Relaxed structures: P63/mmc Nb2AlC(0001) on Pm-3m SrHg(111)

13 cells of Nb2AlC(0001) on 4 of SrHg(111), with [2-750] along [10-1]; the film is strained by +0.0% and +0.0% in the plane and +0.1% along its normal. The learned potential PET-MAD placed the film on the substrate, for up to three pairs of terminations. DFT then relaxed up to 6 Å on each side of the interface, with the rest of the substrate held and the rest of the film rigid, and the same atoms of each slab alone.

The interface (26 Al, 26 C, 24 Hg, 52 Nb and 24 Sr atoms), relaxed in r2SCAN+rVV10:
152
Lattice="11.1684 0 0 -5.5842 9.6721 0 0 0 40.32" pbc="T T F"
Sr 0.005 -0.001 7.041
Sr 5.589 -0.001 7.041
Sr -2.787 4.835 7.041
Sr 2.797 4.835 7.041
Hg 0.003 3.221 8.21
Hg 5.587 3.221 8.21
Hg -2.789 8.057 8.21
Hg 2.795 8.057 8.21
Sr 2.797 1.611 9.387
Sr 8.381 1.611 9.387
Sr 0.005 6.447 9.387
Sr 5.589 6.447 9.387
Hg 0.002 0 10.447
Hg 5.586 0 10.447
Hg -2.79 4.836 10.447
Hg 2.794 4.836 10.447
Sr 0.003 3.223 11.638
Sr 5.587 3.223 11.638
Sr -2.789 8.059 11.638
Sr 2.795 8.059 11.638
Hg 2.792 1.612 12.766
Hg 8.376 1.612 12.766
Hg 0 6.448 12.766
Hg 5.584 6.448 12.766
Sr 0 0 13.906
Sr 5.584 0 13.906
Sr -2.792 4.836 13.906
Sr 2.792 4.836 13.906
Hg 0.069 3.228 15.011
Hg 5.649 3.166 14.971
Hg -2.818 8.045 15.004
Hg 2.804 8.017 14.999
Sr 2.871 1.622 16.124
Sr 8.414 1.623 16.054
Sr 5.524 6.346 16.082
Sr -0.066 6.535 16.17
Hg 10.986 0.045 17.243
Hg -2.783 4.936 17.326
Sr 0.172 3.236 18.422
Sr 5.976 2.96 18.547
Sr 2.738 7.904 18.478
Sr -3.221 8.205 18.48
Hg 3.017 4.714 19.059
Hg -0.161 9.343 19.179
Hg 9.088 1.256 19.285
Hg 2.973 1.698 19.336
Hg -0.911 6.156 19.339
Hg 5.543 6.167 19.329
Nb -2.409 4.959 21.612
Nb 0.672 5.681 21.641
Nb 1.864 0.488 21.681
Nb 4.904 1.266 21.676
Nb 7.888 2.029 21.68
Nb -0.258 2.712 21.721
Nb 2.756 3.472 21.672
Nb 5.774 4.239 21.722
Nb 3.617 6.457 21.685
Nb 6.641 7.217 21.727
Nb -1.533 7.947 21.669
Nb 1.478 8.703 21.662
Nb 4.497 9.421 21.663
C -0.674 4.471 22.842
C 0.203 7.435 22.835
C 3.614 0.013 22.86
C 6.635 0.75 22.871
C 9.626 1.479 22.884
C 1.473 2.231 22.889
C 4.481 2.993 22.892
C 7.492 3.737 22.902
C 2.352 5.207 22.901
C 5.34 5.963 22.911
C -2.8 6.689 22.87
C 3.203 8.198 22.878
C -4.978 8.926 22.918
Nb 8.351 0.248 24.134
Nb 3.198 1.729 24.13
Nb 6.204 2.475 24.145
Nb 9.215 3.233 24.139
Nb 1.046 3.969 24.141
Nb 7.086 5.458 24.146
Nb -1.079 6.196 24.106
Nb 1.91 6.95 24.125
Nb -3.229 8.428 24.143
Nb -0.234 9.171 24.127
Nb 0.193 0.99 24.154
Nb 4.055 4.71 24.155
Nb 4.91 7.694 24.155
Al 1.909 0.499 26.383
Al 4.915 1.244 26.383
Al 7.922 1.988 26.383
Al -0.239 2.732 26.383
Al 2.768 3.475 26.383
Al 5.775 4.22 26.383
Al -2.387 4.963 26.383
Al 0.62 5.707 26.383
Al 3.627 6.452 26.383
Al 6.634 7.196 26.383
Al -1.528 7.939 26.383
Al 1.479 8.684 26.383
Al 4.486 9.428 26.383
Nb 8.352 0.25 28.616
Nb 0.19 0.994 28.616
Nb 3.197 1.738 28.616
Nb 6.204 2.482 28.616
Nb 9.211 3.226 28.616
Nb 1.05 3.97 28.616
Nb 4.056 4.714 28.616
Nb 7.063 5.458 28.616
Nb -1.098 6.202 28.616
Nb 1.909 6.946 28.616
Nb 4.916 7.69 28.616
Nb -3.246 8.434 28.616
Nb -0.239 9.178 28.616
C 3.626 0.002 29.869
C 6.633 0.746 29.869
C 9.64 1.49 29.869
C 1.478 2.234 29.869
C 4.485 2.978 29.869
C 7.492 3.722 29.869
C -0.669 4.466 29.869
C 2.337 5.21 29.869
C 5.344 5.954 29.869
C -2.817 6.698 29.869
C 0.19 7.442 29.869
C 3.197 8.186 29.869
C -4.965 8.93 29.869
Nb 1.908 0.495 31.104
Nb 4.915 1.239 31.104
Nb 7.922 1.983 31.104
Nb -0.239 2.727 31.104
Nb 2.767 3.471 31.104
Nb 5.774 4.215 31.104
Nb -2.387 4.959 31.104
Nb 0.62 5.703 31.104
Nb 3.627 6.447 31.104
Nb 6.634 7.191 31.104
Nb -1.528 7.935 31.104
Nb 1.479 8.679 31.104
Nb 4.486 9.423 31.104
Al 8.36 0.248 33.318
Al 0.199 0.992 33.318
Al 3.206 1.736 33.318
Al 6.213 2.48 33.318
Al 9.219 3.224 33.318
Al 1.058 3.968 33.318
Al 4.065 4.712 33.318
Al 7.072 5.456 33.318
Al -1.09 6.2 33.318
Al 1.917 6.944 33.318
Al 4.924 7.688 33.318
Al -3.238 8.432 33.318
Al -0.231 9.176 33.318

The strained slab of P63/mmc Nb2AlC(0001) alone (26 Al, 26 C and 52 Nb atoms), relaxed in r2SCAN+rVV10:
104
Lattice="11.1684 0 0 -5.5842 9.6721 0 0 0 25.6" pbc="T T F"
Nb 1.874 0.509 6.97
Nb 4.881 1.253 6.97
Nb 7.887 1.997 6.97
Nb -0.274 2.741 6.97
Nb 2.733 3.486 6.97
Nb 5.74 4.229 6.97
Nb -2.422 4.974 6.97
Nb 0.585 5.717 6.97
Nb 3.592 6.462 6.97
Nb 6.598 7.205 6.97
Nb -1.563 7.949 6.97
Nb 1.444 8.693 6.97
Nb 4.451 9.437 6.97
C 3.605 0.007 8.149
C 6.612 0.75 8.148
C 9.619 1.495 8.148
C 1.457 2.239 8.148
C 4.464 2.983 8.148
C 7.471 3.727 8.149
C -0.69 4.47 8.148
C 2.317 5.215 8.148
C 5.323 5.959 8.148
C -2.838 6.703 8.149
C 0.169 7.447 8.148
C 3.175 8.191 8.148
C -4.986 8.935 8.148
Nb 8.341 0.249 9.412
Nb 0.18 0.993 9.412
Nb 3.186 1.737 9.412
Nb 6.193 2.481 9.412
Nb 9.2 3.225 9.412
Nb 1.039 3.969 9.412
Nb 4.045 4.713 9.412
Nb 7.052 5.457 9.412
Nb -1.109 6.201 9.412
Nb 1.898 6.945 9.412
Nb 4.904 7.689 9.412
Nb -3.257 8.433 9.412
Nb -0.25 9.177 9.412
Al 1.887 0.501 11.661
Al 4.893 1.245 11.661
Al 7.9 1.989 11.661
Al -0.261 2.733 11.661
Al 2.746 3.477 11.661
Al 5.753 4.221 11.661
Al -2.409 4.965 11.661
Al 0.598 5.709 11.661
Al 3.605 6.453 11.661
Al 6.612 7.197 11.661
Al -1.55 7.941 11.661
Al 1.457 8.685 11.661
Al 4.464 9.429 11.661
Nb 8.33 0.251 13.894
Nb 0.168 0.995 13.894
Nb 3.175 1.739 13.894
Nb 6.182 2.483 13.894
Nb 9.189 3.227 13.894
Nb 1.028 3.971 13.894
Nb 4.034 4.715 13.894
Nb 7.041 5.459 13.894
Nb -1.12 6.204 13.894
Nb 1.887 6.948 13.894
Nb 4.894 7.692 13.894
Nb -3.268 8.435 13.894
Nb -0.261 9.18 13.894
C 3.604 0.003 15.147
C 6.611 0.747 15.147
C 9.618 1.491 15.147
C 1.456 2.236 15.147
C 4.463 2.98 15.147
C 7.47 3.724 15.147
C -0.692 4.468 15.147
C 2.315 5.212 15.147
C 5.322 5.955 15.147
C -2.839 6.699 15.147
C 0.167 7.444 15.147
C 3.174 8.188 15.147
C -4.987 8.931 15.147
Nb 1.886 0.496 16.382
Nb 4.893 1.24 16.382
Nb 7.9 1.984 16.382
Nb -0.261 2.728 16.382
Nb 2.745 3.472 16.382
Nb 5.752 4.216 16.382
Nb -2.409 4.96 16.382
Nb 0.598 5.705 16.382
Nb 3.604 6.449 16.382
Nb 6.611 7.192 16.382
Nb -1.55 7.936 16.382
Nb 1.457 8.681 16.382
Nb 4.464 9.425 16.382
Al 8.338 0.249 18.596
Al 0.177 0.993 18.596
Al 3.183 1.737 18.596
Al 6.19 2.481 18.596
Al 9.197 3.225 18.596
Al 1.036 3.969 18.596
Al 4.043 4.713 18.596
Al 7.049 5.457 18.596
Al -1.112 6.201 18.596
Al 1.895 6.945 18.596
Al 4.902 7.689 18.596
Al -3.26 8.433 18.596
Al -0.253 9.177 18.596

The interface (26 Al, 26 C, 24 Hg, 52 Nb and 24 Sr atoms), relaxed in r2SCAN+rVV10:
152
Lattice="11.1684 0 0 -5.5842 9.6721 0 0 0 40.32" pbc="T T F"
Hg 0.003 3.227 7.139
Hg 5.587 3.227 7.139
Hg -2.789 8.063 7.139
Hg 2.795 8.063 7.139
Sr 2.797 1.614 8.009
Sr 8.381 1.614 8.009
Sr 0.005 6.45 8.009
Sr 5.589 6.45 8.009
Hg 0.002 0.001 9.15
Hg 5.586 0.001 9.15
Hg -2.791 4.837 9.15
Hg 2.794 4.837 9.15
Sr 0.002 3.225 10.382
Sr 5.586 3.225 10.382
Sr -2.79 8.061 10.382
Sr 2.794 8.061 10.382
Hg 2.791 1.616 11.428
Hg 8.375 1.616 11.428
Hg -0.001 6.452 11.428
Hg 5.583 6.452 11.428
Sr 0 0 12.597
Sr 5.584 0 12.597
Sr -2.792 4.836 12.597
Sr 2.792 4.836 12.597
Hg 0 3.224 13.737
Hg 5.584 3.224 13.737
Hg -2.792 8.06 13.737
Hg 2.792 8.06 13.737
Sr 2.795 1.612 14.947
Sr 8.326 1.613 14.903
Sr 0.027 6.404 14.89
Sr 5.608 6.493 14.9
Hg -2.796 4.841 15.794
Hg 2.823 4.888 15.755
Hg 0.05 9.611 15.751
Hg 5.524 9.665 15.755
Sr -0.157 3.035 17.091
Sr 5.481 3.465 17.118
Sr -2.52 8.035 17.114
Sr 2.82 8.042 17.281
Sr 5.832 0.461 18.832
Sr 2.313 4.728 18.846
Sr -5.247 9.313 18.838
Sr -2.789 4.844 18.937
Hg 8.904 1.478 19.147
Hg 5.192 6.13 19.14
Hg -0.079 6.945 19.139
Hg 2.861 1.589 19.173
Nb 7.49 1.886 21.63
Nb -0.629 2.613 21.584
Nb 5.371 4.082 21.589
Nb 0.215 5.547 21.628
Nb 3.229 6.341 21.626
Nb 6.272 7.094 21.619
Nb -1.941 7.828 21.584
Nb 1.09 8.55 21.624
Nb 4.069 9.304 21.622
Nb 1.526 0.374 21.696
Nb 4.506 1.141 21.685
Nb 2.352 3.337 21.697
Nb -2.787 4.845 21.757
C 7.94 0.142 22.828
C -0.229 0.879 22.833
C 8.819 3.088 22.849
C 3.656 4.607 22.837
C 6.626 5.342 22.846
C -1.492 6.112 22.849
C 1.495 6.82 22.825
C 4.518 7.572 22.822
C -0.645 9.053 22.83
C 2.791 1.621 22.895
C 5.787 2.38 22.869
C 0.635 3.842 22.872
C -3.636 8.322 22.871
Nb 6.225 0.628 24.101
Nb 9.223 1.376 24.096
Nb 1.045 2.124 24.12
Nb 4.08 2.881 24.122
Nb 7.073 3.61 24.116
Nb -1.076 4.351 24.119
Nb 1.927 5.109 24.106
Nb 4.931 5.848 24.092
Nb -3.231 6.595 24.114
Nb -0.219 7.333 24.094
Nb 2.785 8.075 24.096
Nb 5.781 8.818 24.103
Nb -2.36 9.549 24.123
Al 1.499 0.384 26.351
Al 4.506 1.128 26.351
Al 7.512 1.872 26.351
Al -0.649 2.616 26.351
Al 2.358 3.36 26.351
Al 5.365 4.104 26.351
Al -2.797 4.848 26.351
Al 0.21 5.592 26.351
Al 3.217 6.336 26.351
Al 6.224 7.08 26.351
Al -1.938 7.824 26.351
Al 1.069 8.568 26.351
Al 4.076 9.312 26.351
Nb 6.225 0.632 28.585
Nb 9.232 1.376 28.585
Nb 1.071 2.12 28.585
Nb 4.077 2.864 28.585
Nb 7.084 3.608 28.585
Nb -1.077 4.352 28.585
Nb 1.93 5.096 28.585
Nb 4.937 5.84 28.585
Nb -3.225 6.584 28.585
Nb -0.218 7.328 28.585
Nb 2.789 8.072 28.585
Nb 5.796 8.816 28.585
Nb -2.366 9.56 28.585
C 7.943 0.135 29.837
C -0.219 0.879 29.837
C 2.788 1.623 29.837
C 5.795 2.367 29.837
C 8.802 3.111 29.837
C 0.641 3.855 29.837
C 3.647 4.599 29.837
C 6.654 5.343 29.837
C -1.507 6.087 29.837
C 1.5 6.831 29.837
C 4.506 7.575 29.837
C -3.655 8.319 29.837
C -0.648 9.063 29.837
Nb 1.502 0.382 31.073
Nb 4.509 1.126 31.073
Nb 7.516 1.87 31.073
Nb -0.645 2.614 31.073
Nb 2.362 3.358 31.073
Nb 5.369 4.102 31.073
Nb -2.793 4.846 31.073
Nb 0.214 5.59 31.073
Nb 3.221 6.334 31.073
Nb 6.228 7.078 31.073
Nb -1.934 7.822 31.073
Nb 1.073 8.566 31.073
Nb 4.08 9.31 31.073
Al 6.231 0.638 33.287
Al 9.238 1.382 33.287
Al 1.077 2.126 33.287
Al 4.083 2.87 33.287
Al 7.09 3.614 33.287
Al -1.071 4.358 33.287
Al 1.936 5.102 33.287
Al 4.943 5.846 33.287
Al -3.219 6.59 33.287
Al -0.212 7.334 33.287
Al 2.795 8.078 33.287
Al 5.802 8.822 33.287
Al -2.36 9.566 33.287

The interface (26 Al, 26 C, 24 Hg, 52 Nb and 24 Sr atoms), relaxed in r2SCAN+rVV10:
152
Lattice="11.1684 0 0 -5.5842 9.6721 0 0 0 40.32" pbc="T T F"
Sr 0.005 -0.001 7.171
Sr 5.589 -0.001 7.171
Sr -2.787 4.835 7.171
Sr 2.797 4.835 7.171
Hg 0.003 3.221 8.339
Hg 5.587 3.221 8.339
Hg -2.789 8.057 8.339
Hg 2.795 8.057 8.339
Sr 2.797 1.611 9.517
Sr 8.381 1.611 9.517
Sr 0.005 6.447 9.517
Sr 5.589 6.447 9.517
Hg 0.002 0 10.577
Hg 5.586 0 10.577
Hg -2.79 4.836 10.577
Hg 2.794 4.836 10.577
Sr 0.003 3.223 11.768
Sr 5.587 3.223 11.768
Sr -2.789 8.059 11.768
Sr 2.795 8.059 11.768
Hg 2.792 1.612 12.896
Hg 8.376 1.612 12.896
Hg 0 6.448 12.896
Hg 5.584 6.448 12.896
Sr 0 0 14.036
Sr 5.584 0 14.036
Sr -2.792 4.836 14.036
Sr 2.792 4.836 14.036
Hg 0.044 3.189 15.116
Hg 5.618 3.202 15.073
Hg -2.777 8.055 15.117
Hg 2.836 8.052 15.104
Sr 2.794 1.635 16.227
Sr 8.384 1.586 16.227
Sr 0.013 6.444 16.189
Sr 5.624 6.447 16.228
Hg 0.009 0.007 17.578
Hg 2.52 4.621 17.587
Hg -2.822 5.196 17.585
Hg 0.336 9.56 17.575
Sr 5.604 3.234 18.527
Sr -0.44 3.198 18.638
Sr 3.054 7.687 18.64
Sr -2.569 8.461 18.636
Hg 7.963 1.121 19.448
Hg 6.245 6.326 19.447
Hg 0.014 6.43 19.363
Hg 2.611 2.236 19.453
Al 0.001 0.018 21.526
Al 6.04 1.479 21.524
Al 3.856 3.735 21.517
Al 6.888 4.489 21.52
Al -1.285 5.216 21.521
Al 1.722 5.957 21.525
Al -0.402 8.193 21.516
Al 3.082 0.675 21.561
Al 9.041 2.34 21.56
Al 0.911 2.918 21.593
Al 4.647 6.669 21.559
Al -3.521 7.461 21.59
Al 2.613 9.006 21.59
Nb 4.753 0.255 23.773
Nb 7.749 1.016 23.809
Nb -0.427 1.744 23.792
Nb 2.593 2.475 23.805
Nb 5.591 3.235 23.772
Nb 8.588 3.999 23.776
Nb 0.443 4.72 23.787
Nb 3.432 5.45 23.777
Nb 6.432 6.213 23.806
Nb -1.715 6.953 23.784
Nb 1.295 7.707 23.787
Nb 4.306 8.443 23.789
Nb -3.864 9.194 23.793
C 9.46 0.504 25.036
C 1.293 1.253 25.036
C 4.317 1.989 25.026
C 7.308 2.752 25.027
C -0.855 3.485 25.024
C 2.152 4.22 25.03
C 5.151 4.963 25.028
C -3.003 5.723 25.028
C 0.008 6.458 25.02
C 3.016 7.198 25.023
C 6.023 7.949 25.035
C -2.139 8.694 25.023
C 0.875 9.436 25.03
Nb 0.01 0.01 26.28
Nb 3.024 0.75 26.278
Nb 6.026 1.498 26.277
Nb 9.032 2.248 26.278
Nb 0.868 2.986 26.281
Nb 3.878 3.727 26.276
Nb 6.883 4.474 26.276
Nb -1.279 5.22 26.274
Nb 1.729 5.959 26.276
Nb 4.731 6.703 26.278
Nb -3.424 7.452 26.279
Nb -0.415 8.194 26.273
Nb 2.59 8.933 26.281
Al 4.735 0.26 28.513
Al 7.742 1.004 28.513
Al -0.419 1.748 28.513
Al 2.588 2.492 28.513
Al 5.595 3.236 28.513
Al 8.601 3.98 28.513
Al 0.44 4.724 28.513
Al 3.447 5.468 28.513
Al 6.454 6.212 28.513
Al -1.708 6.956 28.513
Al 1.299 7.7 28.513
Al 4.306 8.444 28.513
Al -3.856 9.188 28.513
Nb 0.011 0.013 30.748
Nb 3.018 0.757 30.748
Nb 6.025 1.501 30.748
Nb 9.032 2.245 30.748
Nb 0.871 2.989 30.748
Nb 3.877 3.733 30.748
Nb 6.884 4.477 30.748
Nb -1.277 5.221 30.748
Nb 1.73 5.965 30.748
Nb 4.737 6.709 30.748
Nb -3.425 7.453 30.748
Nb -0.418 8.197 30.748
Nb 2.589 8.941 30.748
C 9.462 0.507 31.999
C 1.3 1.251 31.999
C 4.307 1.995 31.999
C 7.314 2.739 31.999
C -0.847 3.483 31.999
C 2.16 4.227 31.999
C 5.166 4.971 31.999
C -2.995 5.715 31.999
C 0.012 6.459 31.999
C 3.019 7.203 31.999
C 6.026 7.947 31.999
C -2.136 8.691 31.999
C 0.871 9.435 31.999
Nb 4.736 0.259 33.17
Nb 7.743 1.003 33.17
Nb -0.419 1.747 33.17
Nb 2.588 2.491 33.17
Nb 5.595 3.235 33.17
Nb 8.602 3.979 33.17
Nb 0.44 4.723 33.17
Nb 3.447 5.467 33.17
Nb 6.454 6.211 33.17
Nb -1.708 6.955 33.17
Nb 1.299 7.699 33.17
Nb 4.306 8.443 33.17
Nb -3.855 9.187 33.17

The strained slab of P63/mmc Nb2AlC(0001) alone (26 Al, 26 C and 52 Nb atoms), relaxed in r2SCAN+rVV10:
104
Lattice="11.1684 0 0 -5.5842 9.6721 0 0 0 25.6" pbc="T T F"
Al 0.011 0.01 7.005
Al 3.018 0.754 7.005
Al 6.025 1.498 7.005
Al 9.032 2.242 7.005
Al 0.871 2.986 7.005
Al 3.878 3.73 7.005
Al 6.884 4.474 7.005
Al -1.277 5.218 7.005
Al 1.73 5.962 7.005
Al 4.737 6.706 7.005
Al -3.425 7.45 7.005
Al -0.418 8.194 7.005
Al 2.589 8.939 7.005
Nb 4.736 0.249 9.216
Nb 7.743 0.993 9.216
Nb -0.419 1.737 9.216
Nb 2.588 2.481 9.216
Nb 5.595 3.225 9.216
Nb 8.602 3.969 9.216
Nb 0.44 4.713 9.216
Nb 3.447 5.457 9.216
Nb 6.454 6.201 9.216
Nb -1.708 6.945 9.216
Nb 1.299 7.689 9.216
Nb 4.306 8.433 9.216
Nb -3.855 9.177 9.216
C 9.46 0.504 10.466
C 1.298 1.248 10.466
C 4.305 1.992 10.466
C 7.312 2.736 10.466
C -0.85 3.48 10.467
C 2.157 4.224 10.466
C 5.164 4.968 10.466
C -2.997 5.712 10.466
C 0.01 6.456 10.466
C 3.017 7.2 10.466
C 6.023 7.944 10.466
C -2.138 8.688 10.466
C 0.869 9.432 10.466
Nb 0.009 0.012 11.711
Nb 3.016 0.756 11.711
Nb 6.023 1.5 11.711
Nb 9.03 2.244 11.711
Nb 0.868 2.988 11.711
Nb 3.875 3.732 11.711
Nb 6.882 4.476 11.711
Nb -1.279 5.22 11.711
Nb 1.728 5.964 11.711
Nb 4.734 6.708 11.711
Nb -3.427 7.452 11.711
Nb -0.42 8.196 11.711
Nb 2.587 8.94 11.711
Al 4.734 0.257 13.939
Al 7.741 1.001 13.939
Al -0.421 1.745 13.939
Al 2.586 2.489 13.939
Al 5.593 3.233 13.939
Al 8.6 3.977 13.939
Al 0.438 4.721 13.939
Al 3.445 5.465 13.939
Al 6.452 6.209 13.939
Al -1.71 6.954 13.939
Al 1.297 7.698 13.939
Al 4.304 8.441 13.939
Al -3.858 9.185 13.939
Nb 0.01 0.011 16.174
Nb 3.016 0.755 16.174
Nb 6.023 1.499 16.174
Nb 9.03 2.243 16.174
Nb 0.869 2.987 16.174
Nb 3.875 3.731 16.174
Nb 6.882 4.475 16.174
Nb -1.279 5.219 16.174
Nb 1.728 5.963 16.174
Nb 4.735 6.707 16.174
Nb -3.427 7.451 16.174
Nb -0.42 8.195 16.174
Nb 2.587 8.939 16.174
C 9.46 0.505 17.425
C 1.299 1.249 17.425
C 4.306 1.993 17.425
C 7.312 2.737 17.425
C -0.849 3.481 17.425
C 2.158 4.225 17.425
C 5.165 4.969 17.425
C -2.997 5.713 17.425
C 0.01 6.457 17.425
C 3.017 7.201 17.425
C 6.024 7.945 17.425
C -2.138 8.689 17.425
C 0.869 9.433 17.425
Nb 4.734 0.257 18.596
Nb 7.741 1.001 18.596
Nb -0.421 1.745 18.596
Nb 2.586 2.489 18.596
Nb 5.593 3.233 18.596
Nb 8.6 3.977 18.596
Nb 0.438 4.721 18.596
Nb 3.445 5.465 18.596
Nb 6.452 6.209 18.596
Nb -1.709 6.953 18.596
Nb 1.298 7.697 18.596
Nb 4.304 8.441 18.596
Nb -3.857 9.185 18.596
